Relaxed point defects in YBi3O6 (R-3)

Each is one defect in a periodic cell, named by the atoms that it adds and removes. Nearby atoms may have rearranged, and its site needn't be the most stable one. Unless it was free, the lattice is the bulk crystal's, which may come from another functional.

One Y vacancy (Bi18O36Y5, charge -3), relaxed in r2SCAN:
59
Lattice="5.189 -8.9877 0 -5.189 -8.9877 0 0 0 -11.1238" pbc="T T T"
O -1.399 -13.215 -10.485
O 1.771 -12.588 -10.483
O -0.346 -10.161 -10.486
Bi 0.784 -8.437 -9.658
Bi -2.498 -5.446 -9.655
Bi 1.724 -4.097 -9.658
O -4.02 -7.589 -9.35
O 3.4 -8.689 -9.273
O 0.629 -1.69 -9.315
Y 0.005 -11.988 -9.222
Bi -0.814 -15.846 -8.889
Bi 3.753 -10.781 -8.875
Bi -2.922 -9.338 -8.88
O -0.952 -7.53 -8.699
O 1.805 -6.056 -8.711
O -0.822 -4.397 -8.72
O 0.885 -13.708 -8.052
O 1.057 -10.37 -8.056
O -1.918 -11.894 -8.046
Y 0.002 -5.994 -7.409
O -0.499 -16.124 -6.79
O 3.865 -10.395 -6.771
O -3.32 -9.44 -6.782
Bi 0.907 -14.299 -6.016
Bi -2.445 -11.624 -6.019
Bi 1.547 -10.048 -6.019
O -1.714 -5.798 -5.872
O 1.036 -4.625 -5.867
O 0.663 -7.56 -5.846
Y 0 0 -5.564
O -1.037 -13.349 -5.261
O 1.714 -12.178 -5.256
O -0.663 -10.415 -5.281
Bi -1.548 -7.93 -5.111
Bi 2.446 -6.355 -5.108
Bi -0.906 -3.675 -5.112
O -3.864 -7.581 -4.358
O 3.32 -8.534 -4.345
O 0.498 -1.852 -4.337
Y -0.002 -11.982 -3.719
O -1.058 -7.607 -3.071
O 1.918 -6.082 -3.081
O -0.885 -4.269 -3.077
O 0.822 -13.58 -2.408
O -1.807 -11.92 -2.418
O 0.953 -10.446 -2.43
Bi -3.759 -7.197 -2.254
Bi 2.923 -8.639 -2.248
Bi 0.814 -2.129 -2.238
O -3.399 -9.287 -1.855
Y -0.005 -5.987 -1.906
O -0.632 -16.285 -1.809
O 4.021 -10.387 -1.775
Bi -1.726 -13.879 -1.471
Bi 2.497 -12.53 -1.473
Bi -0.782 -9.54 -1.47
O 0.346 -7.814 -0.642
O -1.774 -5.391 -0.647
O 1.397 -4.758 -0.644

One Bi vacancy (Bi17O36Y6, charge -3), loosely relaxed in r2SCAN:
59
Lattice="5.189 -8.9877 0 -5.189 -8.9877 0 0 0 -11.1238" pbc="T T T"
Y 5.035 -8.875 -11.018
O -1.397 -13.179 -10.566
O 1.783 -12.482 -10.479
O -0.309 -10.142 -10.425
O 3.017 -8.993 -10.198
O -3.908 -7.679 -9.84
Bi 1.731 -4.094 -9.779
Bi 1.05 -8.406 -9.68
Bi -2.658 -5.626 -9.571
O 0.469 -1.451 -9.532
Y 0.009 -12.014 -9.209
O 1.527 -6.089 -9.091
Bi 3.643 -11.091 -8.85
Bi -2.715 -9.174 -8.835
O -0.969 -4.329 -8.603
O -1.421 -7.314 -8.468
O 0.926 -13.728 -8.062
O 1.206 -10.485 -8.063
O -1.909 -11.932 -8.049
Y 0.016 -5.962 -7.423
O 3.938 -10.424 -6.83
O -3.301 -9.175 -6.798
O -0.648 -15.987 -6.421
Bi 0.761 -14.419 -6.088
O 0.952 -7.608 -6.145
O 1.249 -4.548 -6.124
Bi -2.456 -11.773 -6.043
Bi 1.58 -9.981 -6.018
O -1.527 -5.835 -5.679
Y 5.176 -8.996 -5.637
O -0.939 -13.247 -5.282
O -0.529 -10.399 -5.282
Bi 2.562 -6.474 -5.172
Bi -1.628 -7.946 -5.087
Bi -0.977 -3.643 -5.119
O 1.986 -12.086 -4.933
O 3.298 -8.573 -4.375
O -3.75 -7.744 -4.331
O 0.408 -1.794 -4.346
Y 0.117 -11.906 -3.729
O -0.616 -4.164 -3.059
O -1.251 -7.575 -2.97
O 1.881 -6.509 -3.008
O -1.701 -11.835 -2.39
O 0.965 -10.388 -2.337
Bi 2.739 -8.557 -2.293
Bi 0.789 -2.257 -2.302
O 0.691 -13.535 -2.228
Bi -3.614 -7.187 -2.245
Y 0.002 -6.006 -1.87
O -0.614 -16.386 -1.6
Bi -1.615 -13.823 -1.495
O 4.183 -10.388 -1.46
O -3.576 -9.214 -1.458
Bi 2.476 -12.546 -1.362
Bi -0.78 -9.594 -1.341
O 1.359 -4.596 -0.758
O -1.875 -5.497 -0.698
O 0.513 -7.853 -0.628

One interstitial O atom (Bi18O37Y6, charge -2), loosely relaxed in r2SCAN:
61
Lattice="5.189 -8.9877 0 -5.189 -8.9877 0 0 0 -11.1238" pbc="T T T"
Y 5.167 -9.012 -11.069
O 1.789 -12.521 -10.59
O -1.336 -13.186 -10.54
O -0.41 -10.076 -10.42
Bi -2.615 -5.536 -9.896
O 3.45 -8.534 -9.71
Bi 1.785 -4.01 -9.713
O 0.601 -1.617 -9.621
Bi 0.81 -8.417 -9.545
O -4.166 -7.717 -9.471
O -0.812 -4.627 -9.268
Y 0.042 -11.93 -9.223
Bi -0.987 -15.741 -8.774
Bi -2.707 -9.227 -8.811
O 1.874 -5.959 -8.686
O -1.025 -7.531 -8.603
Bi -1.157 -2.37 -8.606
O -1.925 -11.759 -8.159
O 1.032 -13.587 -8.076
O 0.986 -10.243 -8.048
Y 0.006 -5.808 -7.391
O 0.204 -3.326 -7.271
O -0.723 -16.247 -6.757
O -3.287 -9.301 -6.781
O 3.672 -10.284 -6.652
Bi -2.648 -11.739 -6.107
O 0.957 -7.556 -6.119
O -1.798 -5.536 -6.069
Bi 1.067 -14.126 -6.045
Bi 1.616 -9.912 -6.043
Y -0.006 -0.013 -5.566
O 1.03 -4.838 -5.465
O -1.072 -13.209 -5.409
O 1.571 -12.145 -5.268
Bi -1.645 -8.102 -5.152
Bi -0.802 -3.597 -5.156
Bi 2.518 -6.404 -5.061
O -1.114 -10.243 -4.974
O 0.636 -1.886 -4.383
O 3.364 -8.682 -4.272
O -3.7 -7.875 -4.349
Y -0.178 -11.885 -3.793
O -1.217 -7.603 -3.048
O 1.92 -6.51 -2.951
O -0.451 -4.08 -2.928
O -1.995 -12.11 -2.52
O 0.602 -13.478 -2.353
O 0.997 -10.538 -2.335
Bi -3.569 -7.098 -2.287
Bi 0.855 -2.456 -2.308
Bi 2.803 -8.643 -2.248
Y -0.002 -6.014 -1.881
O -0.549 -16.484 -1.556
Bi 2.342 -12.405 -1.551
Bi -1.661 -13.959 -1.461
O 4.159 -10.364 -1.457
Bi -0.841 -9.49 -1.382
O -3.246 -8.892 -1.092
O -2.036 -5.568 -0.917
O 1.377 -4.648 -0.73
O 0.296 -7.827 -0.592

One interstitial Y atom (Bi18O36Y7, charge +3), loosely relaxed in r2SCAN:
61
Lattice="5.189 -8.9877 0 -5.189 -8.9877 0 0 0 -11.1238" pbc="T T T"
O 1.675 -12.773 -10.704
O -1.365 -13.621 -10.396
O -0.796 -10.208 -10.445
O 0.976 -16.188 -9.931
Bi -2.564 -5.696 -9.855
Bi 1.806 -4.184 -9.818
O 0.799 -1.43 -9.755
Bi 0.91 -8.223 -9.691
O 3.655 -8.582 -9.547
Y 0.03 -12.062 -9.429
Bi 3.845 -10.748 -8.992
Bi -2.604 -9.525 -8.882
O -0.924 -7.382 -8.869
O 1.652 -6.174 -8.942
Bi -0.801 -15.56 -8.774
O -1.057 -4.172 -8.361
O -1.869 -11.528 -8.183
O 0.778 -13.823 -8.092
O 1.525 -11.009 -8.102
Y -0.049 -5.9 -7.423
Y 2.396 -12.821 -7.049
O 3.941 -10.518 -6.864
O -3.301 -9.607 -6.715
O -0.435 -16.225 -6.645
Bi 1.577 -9.846 -6.096
O -1.871 -5.776 -6.053
Bi -2.368 -11.439 -6.049
O 0.476 -7.461 -5.799
O 1.119 -4.648 -5.81
Bi 0.642 -14.758 -5.527
Y -0.041 -0.167 -5.53
O -0.588 -10.371 -5.288
O 1.807 -11.789 -5.168
Bi -1.583 -7.841 -5.206
Bi 2.412 -6.356 -5.067
Bi -0.512 -3.612 -4.838
O -1.081 -13.77 -4.629
O 3.164 -8.829 -4.466
O -4.091 -7.502 -4.328
O 0.81 -1.903 -4.281
Y 0.062 -11.981 -3.711
O -1.418 -7.226 -3.142
O 2.009 -6.301 -2.995
O -0.318 -4.14 -2.864
O 1.258 -13.667 -2.766
O -1.746 -11.586 -2.357
Bi 2.687 -8.788 -2.322
Bi -3.415 -6.896 -2.258
O 1.059 -10.799 -2.085
Bi 1.126 -2.252 -2.118
Y 0.062 -6.078 -1.838
Bi -1.654 -14.172 -1.591
O 4.218 -10.169 -1.551
Bi 2.574 -12.423 -1.5
Bi -0.902 -9.704 -1.399
O -3.322 -9.192 -1.401
O 4.154 -7.291 -1.38
O -1.9 -5.73 -0.807
O 1.525 -4.755 -0.735
O 0.634 -7.829 -0.593
Y 0.047 -17.759 -0.093

One interstitial Y atom (Bi18O36Y7, charge +4, atomic moments summing to 0.9 μB), loosely relaxed in r2SCAN:
61
Lattice="5.189 -8.9877 0 -5.189 -8.9877 0 0 0 -11.1238" pbc="T T T"
O 1.719 -12.804 -10.677
O -0.768 -10.195 -10.455
O -1.354 -13.637 -10.368
O 1.009 -16.178 -9.924
Bi -2.552 -5.677 -9.828
Bi 1.817 -4.187 -9.822
Bi 0.889 -8.185 -9.712
O 0.784 -1.395 -9.726
O 3.608 -8.569 -9.558
Y 0.026 -12.043 -9.443
Bi 3.803 -10.704 -9.006
O -1.01 -7.257 -8.995
Bi -2.618 -9.542 -8.859
O 1.645 -6.167 -8.934
Bi -0.787 -15.545 -8.761
O -1.199 -4.299 -8.525
O -1.863 -11.537 -8.171
O 0.837 -13.864 -8.143
O 1.522 -11.005 -8.12
Y -0.054 -5.905 -7.409
Y 2.382 -12.804 -7.045
O 3.954 -10.581 -6.875
O -3.298 -9.603 -6.699
O -0.436 -16.22 -6.629
Bi 1.551 -9.829 -6.077
O -1.864 -5.761 -6.05
Bi -2.37 -11.434 -6.026
O 0.456 -7.483 -5.85
O 1.095 -4.638 -5.835
Bi 0.659 -14.772 -5.494
Y -0.058 -0.182 -5.535
O 1.781 -11.791 -5.175
O -0.597 -10.345 -5.248
Bi -1.583 -7.846 -5.184
Bi 2.423 -6.345 -5.071
Bi -0.528 -3.618 -4.82
O -1.074 -13.797 -4.598
O 3.132 -8.828 -4.497
O -4.111 -7.512 -4.292
O 0.811 -1.912 -4.285
Y 0.074 -11.993 -3.698
O -1.411 -7.21 -3.119
O 2.017 -6.281 -3.001
O 1.314 -13.674 -2.785
O -0.342 -4.141 -2.843
O -1.745 -11.577 -2.352
Bi 2.675 -8.796 -2.319
Bi -3.409 -6.895 -2.25
O 1.066 -10.815 -2.068
Bi 1.154 -2.254 -2.122
Y 0.087 -6.072 -1.829
Bi -1.642 -14.19 -1.598
Bi 2.611 -12.417 -1.499
O 4.189 -10.183 -1.513
Bi -0.893 -9.71 -1.408
O -3.333 -9.196 -1.412
O 4.152 -7.302 -1.384
O -1.838 -5.704 -0.72
O 1.553 -4.751 -0.739
O 0.732 -7.841 -0.621
Y 0.046 -17.761 -0.104

One interstitial Bi atom (Bi19O36Y6, charge +5), loosely relaxed in r2SCAN:
61
Lattice="5.189 -8.9877 0 -5.189 -8.9877 0 0 0 -11.1238" pbc="T T T"
O -1.351 -13.584 -10.459
O 1.762 -12.312 -10.488
O -0.847 -10.132 -10.492
O 3.11 -8.893 -10.228
Bi 0.932 -8.264 -9.86
Bi 1.719 -4.25 -9.867
O -4.086 -7.562 -9.552
Bi -2.521 -5.534 -9.636
O 0.679 -1.411 -9.559
Y -0.184 -11.963 -9.315
Bi 3.098 -10.852 -9.203
O 1.61 -6.236 -9.052
Bi -2.57 -9.062 -8.827
O -0.777 -4.318 -8.757
Bi -0.711 -15.568 -8.733
O -1.27 -7.24 -8.712
O 1.2 -10.483 -8.274
O 0.596 -13.899 -8.179
O -1.915 -11.791 -7.895
Bi 0.563 -2.234 -7.598
Y 0.013 -5.947 -7.4
O 3.955 -10.157 -7.044
O -3.542 -9.424 -6.833
O -0.421 -16.003 -6.646
Bi 0.931 -14.375 -5.965
Bi 1.594 -9.976 -6.019
O 1.217 -4.683 -5.917
Bi -2.147 -11.78 -5.781
O 0.581 -7.592 -5.822
O -1.689 -5.833 -5.834
Y 5.087 -8.85 -5.388
O -0.847 -13.376 -5.064
O 2.007 -12.023 -5.114
O -0.443 -10.427 -5.105
Bi -1.568 -7.885 -5.108
Bi 2.357 -6.437 -5.069
Bi -0.997 -3.723 -5.06
O 0.373 -1.83 -4.461
O 3.04 -8.822 -4.39
O -3.974 -7.346 -4.233
Y 0.302 -11.98 -3.637
O -1.463 -7.262 -3.058
O 1.87 -6.449 -3.015
O -0.563 -4.079 -2.97
O 1.196 -13.734 -2.466
Bi 0.818 -2.357 -2.47
Bi 2.654 -8.794 -2.254
O 1.405 -10.632 -2.208
Bi -3.463 -6.886 -2.216
O -1.424 -11.878 -2.138
Y 0.028 -6.058 -1.876
Bi -1.613 -13.981 -1.499
O 4.355 -10.323 -1.548
O -0.181 -16.106 -1.366
Bi 2.636 -12.399 -1.368
Bi -1.008 -9.704 -1.421
O -3.218 -8.898 -1.354
O 0.611 -7.952 -0.822
O -2.116 -5.882 -0.767
O 1.415 -4.675 -0.796
Y -5.127 -8.918 -0.013

One interstitial Bi atom (Bi19O36Y6, charge +3), loosely relaxed in r2SCAN:
61
Lattice="5.189 -8.9877 0 -5.189 -8.9877 0 0 0 -11.1238" pbc="T T T"
O -0.614 -10.095 -10.452
O -1.345 -13.567 -10.429
O 1.805 -12.371 -10.376
O 2.997 -8.986 -10.297
Bi 1.758 -4.273 -9.893
Bi 0.849 -8.303 -9.805
O -4.138 -7.575 -9.684
Bi -2.441 -5.416 -9.604
O 0.538 -1.45 -9.574
Y -0.181 -11.968 -9.271
Bi 3.07 -10.863 -9.18
O 1.639 -6.198 -8.981
Bi -2.626 -9.029 -8.913
Bi -0.728 -15.55 -8.788
O -1.248 -7.306 -8.623
O -0.82 -4.291 -8.582
O 0.494 -13.892 -8.157
O 1.197 -10.542 -8.151
O -1.968 -11.747 -7.934
Bi 0.557 -2.27 -7.622
Y 0.053 -5.963 -7.358
O 3.967 -10.187 -6.989
O -3.541 -9.403 -6.955
O -0.431 -16.03 -6.695
Bi 0.919 -14.442 -5.958
Bi 1.663 -9.999 -5.981
O 1.347 -4.693 -5.982
Bi -2.171 -11.773 -5.788
O 0.672 -7.601 -5.825
O -1.569 -5.785 -5.707
Y -0.026 -17.868 -5.403
O -0.441 -10.39 -5.15
O -0.842 -13.415 -5.086
O 2.001 -12.062 -5.053
Bi -1.394 -7.977 -5.095
Bi 2.484 -6.374 -5.094
Bi -1.052 -3.756 -5.015
O 3.167 -8.848 -4.367
O 0.783 -1.709 -4.4
O -4.1 -7.251 -4.34
Y 0.239 -11.967 -3.603
O -1.086 -7.62 -3.073
O 1.988 -6.117 -3.057
O -0.879 -4.214 -2.989
O -1.656 -11.844 -2.373
Bi 1.015 -2.204 -2.37
O 1.014 -13.629 -2.324
O 1.128 -10.45 -2.259
Bi 2.694 -8.802 -2.272
Bi -3.668 -6.95 -2.274
Y 0.011 -6.027 -1.934
Bi -1.634 -14.01 -1.597
O 4.204 -10.306 -1.64
O -0.501 -16.285 -1.494
Bi -0.878 -9.617 -1.457
O -3.484 -9.282 -1.483
Bi 2.664 -12.482 -1.39
O 1.495 -4.806 -0.779
O 0.44 -7.852 -0.705
O -1.661 -5.362 -0.51
Y 5.137 -8.968 -0.061

One interstitial Bi atom (Bi19O36Y6, charge +2, atomic moments summing to 0.8 μB), loosely relaxed in r2SCAN:
61
Lattice="5.189 -8.9877 0 -5.189 -8.9877 0 0 0 -11.1238" pbc="T T T"
O -1.345 -13.544 -10.447
O 1.812 -12.355 -10.376
O -0.602 -10.087 -10.435
O 3.158 -8.893 -10.184
Bi 1.773 -4.262 -9.877
Bi 0.806 -8.258 -9.768
O -4.287 -10.406 -9.721
O -4.107 -7.586 -9.653
Bi -2.423 -5.471 -9.623
Y -0.173 -11.979 -9.262
Bi 3.039 -10.819 -9.18
Bi -2.624 -9.122 -8.883
O 1.715 -6.193 -8.933
Bi -0.747 -15.585 -8.792
O -1.075 -7.237 -8.826
O -0.876 -4.346 -8.555
O 0.42 -13.883 -8.123
O 1.186 -10.553 -8.098
O -2.013 -11.73 -8.028
Bi 0.41 -2.278 -7.693
Y 0.073 -5.965 -7.354
O -3.61 -9.43 -6.96
O 3.886 -10.135 -6.906
O -0.476 -16.062 -6.69
Bi 0.877 -14.455 -5.964
O 1.442 -4.721 -6.011
Bi -2.394 -11.814 -5.876
Bi 1.656 -9.973 -5.944
O 0.685 -7.631 -5.869
O -1.531 -5.779 -5.713
Y -0.013 -17.903 -5.388
O -0.891 -13.493 -5.063
O -0.461 -10.28 -5.074
Bi -1.346 -8.071 -5.102
Bi 2.569 -6.384 -5.081
O 1.935 -12.118 -5.041
Bi -1.14 -3.772 -5.023
O 0.905 -1.692 -4.358
O 3.191 -8.88 -4.31
O -4.156 -7.247 -4.335
Y 0.128 -11.953 -3.648
O -1.022 -7.656 -3.089
O 1.994 -6.096 -3.065
O -0.947 -4.248 -3.008
O -1.729 -11.842 -2.365
O 0.945 -13.595 -2.31
O 1.111 -10.469 -2.256
Bi -3.679 -6.932 -2.301
Bi 1.073 -2.193 -2.335
Bi 2.715 -8.805 -2.235
Y 0.009 -6.011 -1.949
Bi -1.634 -14.01 -1.591
O 4.194 -10.295 -1.597
O -3.464 -9.235 -1.553
O -0.491 -16.281 -1.512
Bi 2.62 -12.465 -1.4
Bi -0.849 -9.59 -1.442
O 1.495 -4.817 -0.771
O 0.412 -7.825 -0.683
O -1.651 -5.34 -0.518
Y 0.012 -17.94 -0.055

O in place of one Y atom (Bi18O37Y5, charge +1), loosely relaxed in r2SCAN:
60
Lattice="5.189 -8.9877 0 -5.189 -8.9877 0 0 0 -11.1238" pbc="T T T"
Y 5.123 -8.972 -11.107
O 1.847 -12.259 -10.455
O -0.846 -10.221 -10.476
O -1.098 -13.818 -10.342
O 0.816 -16.234 -9.931
Bi 1.213 -8.307 -9.762
O 0.539 -1.77 -9.791
Bi -2.597 -5.742 -9.737
Bi 1.413 -3.934 -9.672
O 3.436 -8.615 -9.584
Y -0.029 -12.008 -9.258
Bi -2.49 -9.375 -9.053
O -1.184 -7.401 -9.119
O 1.575 -6.318 -8.975
O -0.686 -4.319 -9.015
Bi 3.599 -11.113 -8.948
Bi -0.931 -15.493 -8.848
O -1.945 -11.41 -8.291
O 1.186 -10.568 -8.06
O 0.431 -13.823 -7.87
Y -0.181 -6.035 -7.523
O 3.712 -11.004 -6.806
O -2.622 -9.189 -6.839
O -0.256 -16.165 -6.521
O -2.167 -6.026 -6.508
Bi -2.465 -11.201 -6.112
Bi 1.711 -10.328 -6.053
O 0.833 -4.576 -6.117
Bi 0.993 -14.365 -5.861
O 0.399 -7.473 -5.932
O 4.781 -8.349 -5.749
O 1.566 -12.396 -5.176
Bi -1.662 -7.857 -5.171
Bi 2.361 -6.214 -5.218
O -0.686 -10.512 -5.117
O 3.598 -8.29 -4.967
Bi -0.579 -3.397 -5.036
O -0.923 -13.791 -4.907
O 1.014 -2.11 -4.335
O -3.486 -6.547 -4.247
Y -0.154 -12.108 -3.641
O 1.879 -6.375 -3.179
O -0.237 -4.157 -2.948
O -1.33 -7.432 -2.79
O -1.915 -11.651 -2.252
O 1.018 -10.74 -2.256
Bi 2.573 -8.63 -2.282
Bi 1.044 -2.515 -2.162
Bi -3.345 -6.896 -2.078
O 0.559 -13.599 -1.973
Y 0.099 -5.994 -1.819
Bi 2.406 -12.168 -1.373
Bi -1.108 -9.684 -1.425
O 4.188 -7.424 -1.352
Bi -1.443 -14.227 -1.324
O 3.639 -10.207 -1.125
O -3.29 -9.102 -1.133
O 1.171 -7.827 -0.782
O -1.935 -5.813 -0.65
O 1.231 -4.382 -0.624

O in place of one Y atom (Bi18O37Y5, charge -1, atomic moments summing to 1.8 μB), loosely relaxed in r2SCAN:
60
Lattice="5.189 -8.9877 0 -5.189 -8.9877 0 0 0 -11.1238" pbc="T T T"
O 3.717 -8.192 -10.906
O -1.322 -13.299 -10.454
O -0.454 -10.095 -10.372
O 1.917 -12.469 -10.322
O 3.135 -8.814 -9.883
Bi 1.868 -4.05 -9.674
Bi 0.632 -8.395 -9.624
Bi -2.5 -5.559 -9.632
O 0.578 -1.815 -9.38
O -4.09 -7.61 -9.25
Y 0.034 -11.962 -9.196
Bi -3.03 -9.436 -8.919
Bi -0.738 -15.621 -8.777
Bi 3.659 -11.122 -8.815
O -1.056 -7.254 -8.835
O 1.801 -5.932 -8.682
O -1.072 -4.282 -8.437
O 0.461 -13.917 -8.104
O -1.981 -11.796 -8.106
O 1.297 -10.529 -8.048
Y 0.036 -5.931 -7.325
O 3.853 -10.427 -6.754
O -3.366 -9.578 -6.793
O -0.505 -16.148 -6.693
Bi -2.55 -11.513 -6.002
Bi 1.7 -10.076 -5.974
O 0.614 -7.649 -5.99
Bi 0.906 -14.514 -5.927
O 1.109 -4.632 -5.833
O -1.592 -5.808 -5.708
Y -0.019 -0.045 -5.51
O -0.698 -10.45 -5.231
O 1.827 -12.193 -5.143
Bi -1.342 -8.03 -5.077
Bi 2.544 -6.251 -5.062
O -0.893 -13.669 -4.977
Bi -0.998 -3.786 -5.006
O -3.947 -7.419 -4.466
O 3.249 -8.652 -4.428
O 0.787 -1.813 -4.367
Y 0.059 -12.002 -3.719
O -0.746 -7.731 -3.063
O 1.987 -5.905 -3.047
O -0.991 -4.376 -2.977
O -1.748 -11.923 -2.393
O 0.999 -10.47 -2.376
Bi -3.781 -7.088 -2.361
O 0.854 -13.536 -2.252
Bi 2.914 -8.698 -2.285
Bi 0.948 -2.073 -2.265
O -0.666 -16.169 -2.159
O 4.07 -10.429 -1.999
O -3.355 -9.181 -1.938
Y 0.057 -5.992 -1.837
Bi -1.666 -13.923 -1.536
Bi -0.752 -9.528 -1.497
Bi 2.58 -12.502 -1.394
O 0.425 -7.841 -0.564
O 1.509 -4.772 -0.614
O -1.663 -5.379 -0.502

O in place of one Y atom (Bi18O37Y5, charge -3), loosely relaxed in r2SCAN:
60
Lattice="5.189 -8.9877 0 -5.189 -8.9877 0 0 0 -11.1238" pbc="T T T"
O -1.34 -13.25 -10.504
O 1.813 -12.522 -10.474
O -0.376 -10.128 -10.453
O 2.992 -8.854 -10.369
Bi 0.783 -8.431 -9.678
Bi 1.797 -4.057 -9.698
Bi -2.434 -5.536 -9.648
O -4.026 -7.562 -9.373
Y 0.04 -11.987 -9.251
O 0.618 -1.663 -9.347
Bi -0.737 -15.67 -8.865
Bi 3.757 -10.95 -8.859
Bi -2.945 -9.335 -8.896
O 3.406 -8.681 -8.912
O -1.071 -7.274 -8.816
O 1.863 -5.953 -8.684
O -0.84 -4.301 -8.658
O 0.651 -13.833 -8.068
O -1.916 -11.834 -8.091
O 1.169 -10.505 -8.054
Y 0.045 -5.949 -7.417
O -0.489 -16.135 -6.787
O -3.321 -9.47 -6.795
O 3.892 -10.482 -6.728
Bi 0.881 -14.337 -5.987
Bi -2.429 -11.604 -6.037
Bi 1.622 -10.106 -6.036
O 0.664 -7.559 -5.894
O 1.05 -4.601 -5.855
O -1.652 -5.793 -5.842
Y -5.173 -9.011 -5.553
O 1.707 -12.2 -5.287
O -0.647 -10.428 -5.29
O -1.007 -13.408 -5.213
Bi -1.481 -7.928 -5.123
Bi 2.477 -6.395 -5.108
Bi -0.862 -3.706 -5.079
O -3.864 -7.552 -4.381
O 0.614 -1.857 -4.356
O 3.343 -8.509 -4.337
Y 0.033 -11.978 -3.722
O -0.984 -7.635 -3.08
O 1.959 -6.105 -3.084
O -0.797 -4.285 -3.039
O 0.867 -13.565 -2.393
O -1.763 -11.906 -2.407
O 0.988 -10.462 -2.411
Bi -3.713 -7.186 -2.278
Bi 0.875 -2.139 -2.256
Bi 2.974 -8.642 -2.2
O 4.063 -10.417 -1.901
O -3.353 -9.277 -1.879
Y 0.046 -6.004 -1.892
O -0.578 -16.27 -1.831
Bi -1.676 -13.902 -1.505
Bi -0.76 -9.551 -1.482
Bi 2.531 -12.516 -1.428
O 1.461 -4.791 -0.659
O 0.381 -7.832 -0.612
O -1.717 -5.416 -0.601

O in place of one Y atom (Bi18O37Y5, charge -5), relaxed in r2SCAN:
60
Lattice="5.189 -8.9877 0 -5.189 -8.9877 0 0 0 -11.1238" pbc="T T T"
O 1.087 -16.074 -10.676
O -1.444 -13.307 -10.498
O -0.47 -10.234 -10.55
O 1.793 -12.585 -10.436
Bi 0.781 -8.408 -9.705
Bi -2.549 -5.538 -9.68
Bi 1.633 -4.166 -9.693
O 3.417 -8.758 -9.555
O 0.656 -1.718 -9.421
Y -0.062 -12.028 -9.258
Bi -0.661 -15.944 -9.111
O 1.647 -6.261 -9.068
Bi 3.749 -10.818 -8.996
O -1.02 -7.552 -8.765
O -0.733 -4.42 -8.804
Bi -2.939 -9.428 -8.738
O 0.671 -13.876 -8.203
O 1.086 -10.472 -8.089
O -1.896 -11.854 -7.99
O -4.326 -7.993 -7.981
Y 0.042 -6.039 -7.464
O 3.883 -10.385 -6.922
O -0.934 -15.895 -6.642
O -3.191 -9.798 -6.627
O 0.909 -7.694 -6.17
O 1.282 -4.683 -6.2
Bi 0.761 -14.55 -6.121
Bi 1.516 -9.956 -6.073
Bi -2.428 -11.744 -5.948
Y 0.006 -17.939 -5.819
O -1.545 -5.843 -5.842
O -0.515 -10.549 -5.286
Bi 2.509 -6.38 -5.161
O -0.866 -13.526 -5.09
Bi -1.721 -7.888 -5.067
Bi -1.058 -3.654 -5.146
O 1.978 -12.197 -4.991
O -3.828 -7.522 -4.702
O 3.371 -8.583 -4.407
O 0.391 -1.783 -4.412
Y 0.126 -12.043 -3.719
O -1.086 -7.562 -3.091
O -0.902 -4.239 -3.112
O 1.89 -6.11 -2.984
O -1.761 -11.849 -2.478
O 0.978 -10.518 -2.314
Bi 2.864 -8.638 -2.335
Bi 0.749 -2.091 -2.329
O 0.752 -13.561 -2.174
Y -0.045 -5.978 -1.929
O -0.788 -16.207 -1.815
O -3.464 -9.263 -1.825
O 4.01 -10.339 -1.735
Bi -3.88 -7.131 -1.723
Bi -1.794 -13.845 -1.528
Bi -0.83 -9.603 -1.484
Bi 2.478 -12.499 -1.401
O 0.325 -7.819 -0.655
O 1.272 -4.588 -0.683
O -1.834 -5.437 -0.641

O in place of one Y atom (Bi18O37Y5, charge -2, atomic moments summing to 0.9 μB), loosely relaxed in r2SCAN:
60
Lattice="5.189 -8.9877 0 -5.189 -8.9877 0 0 0 -11.1238" pbc="T T T"
O -1.343 -13.247 -10.476
O -0.368 -10.13 -10.463
O 1.795 -12.627 -10.437
O 2.916 -8.663 -10.287
Bi 0.714 -8.409 -9.691
Bi 1.804 -4.103 -9.694
Bi -2.452 -5.522 -9.646
O -4.02 -7.534 -9.377
O 0.607 -1.722 -9.375
Y 0.028 -11.977 -9.221
O 3.541 -8.695 -8.964
Bi -3 -9.368 -8.915
O -1.022 -7.276 -8.882
Bi -0.715 -15.62 -8.828
Bi 3.759 -11.01 -8.833
O 1.832 -6.034 -8.701
O -0.891 -4.295 -8.609
O 0.706 -13.824 -8.05
O -1.917 -11.851 -8.077
O 1.157 -10.389 -8.094
Y 0.052 -5.934 -7.379
O -0.46 -16.118 -6.764
O -3.343 -9.492 -6.815
O 3.91 -10.507 -6.747
Bi 0.91 -14.352 -5.957
Bi -2.438 -11.602 -6.028
Bi 1.602 -10.058 -6.033
O 0.654 -7.562 -5.903
O 1.062 -4.595 -5.866
O -1.663 -5.803 -5.848
Y 0.014 -0.029 -5.55
O 1.737 -12.179 -5.298
O -0.623 -10.428 -5.302
O -1.013 -13.422 -5.206
Bi -1.477 -7.94 -5.115
Bi 2.493 -6.349 -5.104
Bi -0.907 -3.69 -5.075
O 3.319 -8.536 -4.361
O -3.861 -7.56 -4.378
O 0.591 -1.863 -4.348
Y 0.05 -11.991 -3.734
O -0.942 -7.657 -3.082
O 1.966 -6.03 -3.084
O -0.904 -4.3 -3.025
O 0.926 -13.583 -2.439
O -1.741 -11.9 -2.401
O 1.005 -10.475 -2.421
Bi -3.731 -7.187 -2.278
Bi 0.879 -2.128 -2.251
Bi 2.96 -8.662 -2.235
O -0.594 -16.279 -1.856
O 4.061 -10.417 -1.869
O -3.337 -9.284 -1.869
Y 0.043 -6.001 -1.898
Bi -1.679 -13.902 -1.509
Bi -0.763 -9.568 -1.515
Bi 2.553 -12.527 -1.45
O 1.471 -4.792 -0.659
O 0.391 -7.839 -0.619
O -1.705 -5.41 -0.573
